Relaxed crystal structures

Ge2As2Te5 (P-3m1), relaxed in HSE06+D3:
{"group": "P-3m1", "cell": {"a": 4.051, "c": 16.108}, "sites": [["Ge", "2d", "1/3", "2/3", 0.1075], ["As", "2c", 0, 0, 0.3249], ["Te", "1a", 0, 0, 0], ["Te", "2d", "1/3", "2/3", 0.4197], ["Te", "2d", "1/3", "2/3", 0.7871]]}

LiGe3AsTe5 (R3m), relaxed in HSE06+D3:
{"group": "R3m", "cell": {"a": 4.081, "c": 51.179}, "sites": [["Li", "3a", 0, 0, 0], ["Ge", "3a", 0, 0, 0.2005], ["Ge", "3a", 0, 0, 0.3973], ["Ge", "3a", 0, 0, 0.7987], ["As", "3a", 0, 0, 0.6028], ["Te", "3a", 0, 0, 0.1026], ["Te", "3a", 0, 0, 0.302], ["Te", "3a", 0, 0, 0.5041], ["Te", "3a", 0, 0, 0.701], ["Te", "3a", 0, 0, 0.9052]]}

CuGeAsS (R3m), relaxed in HSE06+D3:
{"group": "R3m", "cell": {"a": 3.801, "c": 18.633}, "sites": [["Cu", "3a", 0, 0, 0], ["Ge", "3a", 0, 0, 0.4816], ["As", "3a", 0, 0, 0.8718], ["S", "3a", 0, 0, 0.3642]]}

K2GeAs2 (Ibam), relaxed in HSE06+D3:
{"group": "Ibam", "cell": {"a": 6.843, "b": 13.03, "c": 6.455}, "sites": [["K", "8j", 0.1617, 0.3577, 0], ["Ge", "4a", 0, 0, 0.25], ["As", "8j", 0.1751, 0.1056, 0]]}

Ge2As2Se5 (P-3m1), relaxed in HSE06+D3:
{"group": "P-3m1", "cell": {"a": 3.796, "c": 15.426}, "sites": [["Ge", "2d", "1/3", "2/3", 0.1073], ["As", "2c", 0, 0, 0.3235], ["Se", "1a", 0, 0, 0], ["Se", "2d", "1/3", "2/3", 0.4136], ["Se", "2d", "1/3", "2/3", 0.7882]]}

Ge3As2Te6 (R-3m), relaxed in HSE06+D3:
{"group": "R-3m", "cell": {"a": 4.068, "c": 58.458}, "sites": [["Ge", "3a", 0, 0, 0], ["Ge", "6c", 0, 0, 0.2744], ["As", "6c", 0, 0, 0.4519], ["Te", "6c", 0, 0, 0.0878], ["Te", "6c", 0, 0, 0.1888], ["Te", "6c", 0, 0, 0.3626]]}

CuGeAsTe (R3m), relaxed in HSE06+D3:
{"group": "R3m", "cell": {"a": 4.04, "c": 19.925}, "sites": [["Cu", "3a", 0, 0, 0], ["Ge", "3a", 0, 0, 0.499], ["As", "3a", 0, 0, 0.1171], ["Te", "3a", 0, 0, 0.6266]]}

CuGeAsSe (R3m), relaxed in HSE06+D3:
{"group": "R3m", "cell": {"a": 3.894, "c": 19.145}, "sites": [["Cu", "3a", 0, 0, 0], ["Ge", "3a", 0, 0, 0.4899], ["As", "3a", 0, 0, 0.877], ["Se", "3a", 0, 0, 0.3687]]}

GeAsTe3 (P21/m), relaxed in HSE06+D3:
{"group": "P2_1/m", "cell": {"a": 6.908, "b": 3.847, "c": 10.271, "beta": 104.08}, "sites": [["Ge", "2e", 0.2291, 0.25, 0.0062], ["As", "2e", 0.3767, 0.25, 0.3515], ["Te", "2e", 0.5087, 0.25, 0.8261], ["Te", "2e", 0.7565, 0.25, 0.4937], ["Te", "2e", 0.9643, 0.25, 0.1698]]}
